Relaxed surfaces of CuLiFe3Se4 (P-43m)

Miller indices refer to the conventional cell with roughly a = 5.8 Å. A slab's termination, or an adsorbate's site, needn't be the most stable one. Unless it was free, the lattice is the bulk crystal's, which may come from another functional.

A (100) slab (2 Cu, 6 Fe, 2 Li and 8 Se atoms, net moment 7.4 μB), relaxed in r2SCAN with the first 9 atoms held:
18
Lattice="5.6927 0 0 0 5.7925 0 0 0 24.2457" pbc="T T F"
Cu 0 0 9.966
Fe 2.846 0 9.966
Fe 0 2.896 9.966
Se 4.296 1.417 11.383
Se 1.397 4.376 11.383
Fe 0 0 12.862
Li 2.846 2.896 12.862
Se 1.397 1.417 14.342
Se 4.296 4.376 14.342
Li 2.846 2.896 7.003
Fe 0 0 7.585
Se 1.53 1.531 8.438
Se 4.163 4.262 8.438
Fe 2.846 0 15.768
Fe 0 2.896 15.766
Cu 0 0 15.863
Se 4.237 1.494 17.014
Se 1.456 4.298 17.014

A (111) slab (4 Cu, 12 Fe, 4 Li and 16 Se atoms, net moment 15.1 μB), relaxed in r2SCAN with the first 18 atoms held:
36
Lattice="8.1216 0 0 3.9902 7.0738 0 0 0 25.7767" pbc="T T F"
Fe 5.985 3.496 10.395
Fe 10.046 3.496 10.395
Fe 7.98 7.033 10.395
Li 12.041 7.033 10.395
Se 3.959 2.312 11.175
Se 8.012 2.359 11.241
Se 5.991 5.82 11.241
Se 9.97 5.823 11.246
Cu 7.98 4.661 12.057
Li 3.92 2.289 13.72
Fe 7.98 2.289 13.72
Fe 5.915 5.826 13.72
Fe 9.976 5.826 13.72
Se 7.949 4.642 14.499
Se 1.849 1.08 14.571
Se 5.991 1.076 14.566
Se 3.881 4.689 14.566
Cu 11.971 6.991 15.382
Li 7.871 4.597 7.158
Cu 3.82 2.231 7.596
Se 9.859 3.313 7.914
Se 7.729 6.959 7.914
Se 5.838 3.41 7.957
Se 11.632 6.794 7.971
Fe 1.561 0.912 8.076
Fe 5.735 1.075 8.929
Fe 3.754 4.467 8.929
Fe 5.952 1.113 17.049
Fe 3.893 4.637 17.049
Fe 1.873 1.094 17.066
Li 7.991 4.667 17.115
Se 3.921 0 17.834
Se 1.926 3.415 17.834
Se 5.917 3.455 17.804
Se 11.977 6.995 17.831
Cu 3.927 2.294 18.092

A (110) slab (3 Cu, 9 Fe, 3 Li and 12 Se atoms, net moment 11.8 μB), relaxed in r2SCAN with the first 9 atoms held:
27
Lattice="5.6927 0 0 0 8.1918 0 0 0 24.4238" pbc="T T F"
Cu 0 0 11.166
Fe 2.846 0 11.166
Se 4.296 2.004 11.166
Li 2.846 4.096 11.166
Se 4.296 6.188 11.166
Se 1.397 0 13.17
Fe 0 2.048 13.214
Fe 0 6.144 13.214
Se 1.397 4.096 13.258
Se 4.368 2.161 6.918
Se 4.368 6.031 6.918
Cu 5.692 4.096 7.284
Li 3.253 0 7.48
Fe 3.112 4.096 7.633
Fe 5.586 2.008 9.044
Fe 5.586 6.184 9.044
Se 1.377 0 9.145
Se 1.337 4.096 9.199
Se 4.084 2.027 15.071
Cu 5.307 4.096 15.13
Se 4.084 6.164 15.071
Fe 2.757 4.096 15.287
Fe 0.926 1.949 15.622
Fe 0.926 6.242 15.622
Li 4.044 0 16.771
Se 1.219 0 17.008
Se 1.18 4.096 17.003

A (221) slab (6 Cu, 18 Fe, 6 Li and 24 Se atoms, net moment 22 μB), relaxed in r2SCAN with the first 22 atoms held:
54
Lattice="8.1918 0 0 4.0959 12.0998 0 0 0 25.253" pbc="T T F"
Se 8.192 5.993 10.392
Se 4.096 5.963 10.475
Fe 4.096 1.292 10.924
Li 8.192 1.292 10.924
Se 2.092 2.656 11.415
Se 6.1 2.656 11.415
Cu 4.096 3.97 11.888
Fe 6.144 10.02 11.888
Fe 10.24 10.02 11.888
Se 8.192 11.349 12.319
Se 4.096 11.319 12.402
Fe 4.096 6.648 12.851
Li 8.192 6.648 12.851
Se 6.1 8.013 13.342
Se 10.284 8.013 13.342
Fe 2.048 3.277 13.815
Fe 6.144 3.277 13.815
Cu 4.096 9.327 13.815
Se 4.096 4.606 14.246
Se 8.192 4.576 14.329
Fe 4.096 12.005 14.778
Li 8.192 12.005 14.778
Se 1.917 4.007 7.483
Se 6.274 4.007 7.483
Li 4.096 2.887 7.613
Fe 8.192 2.567 7.952
Cu 8.192 5.133 8.239
Se 4.096 0.611 8.597
Se 8.192 0.307 8.682
Cu 8.192 10.391 8.821
Li 4.096 7.969 9.015
Se 6.16 9.313 9.503
Se 10.224 9.313 9.503
Fe 2.086 4.596 9.859
Fe 6.106 4.596 9.859
Fe 6.226 11.749 9.904
Fe 10.158 11.749 9.904
Fe 8.192 8.309 10.229
Se 2.019 1.269 15.205
Se 6.173 1.269 15.205
Cu 8.192 2.438 15.626
Fe 6.169 8.794 15.702
Fe 10.214 8.794 15.702
Se 4.096 10.027 16.178
Fe 2.198 3.518 16.388
Fe 5.994 3.518 16.388
Se 8.192 10.042 16.353
Fe 8.192 5.385 16.622
Se 6.188 6.635 16.957
Se 10.196 6.635 16.957
Cu 8.192 7.857 17.115
Se 4.096 3.315 17.818
Se 8.192 3.406 17.846
Li 4.096 5.75 18.12
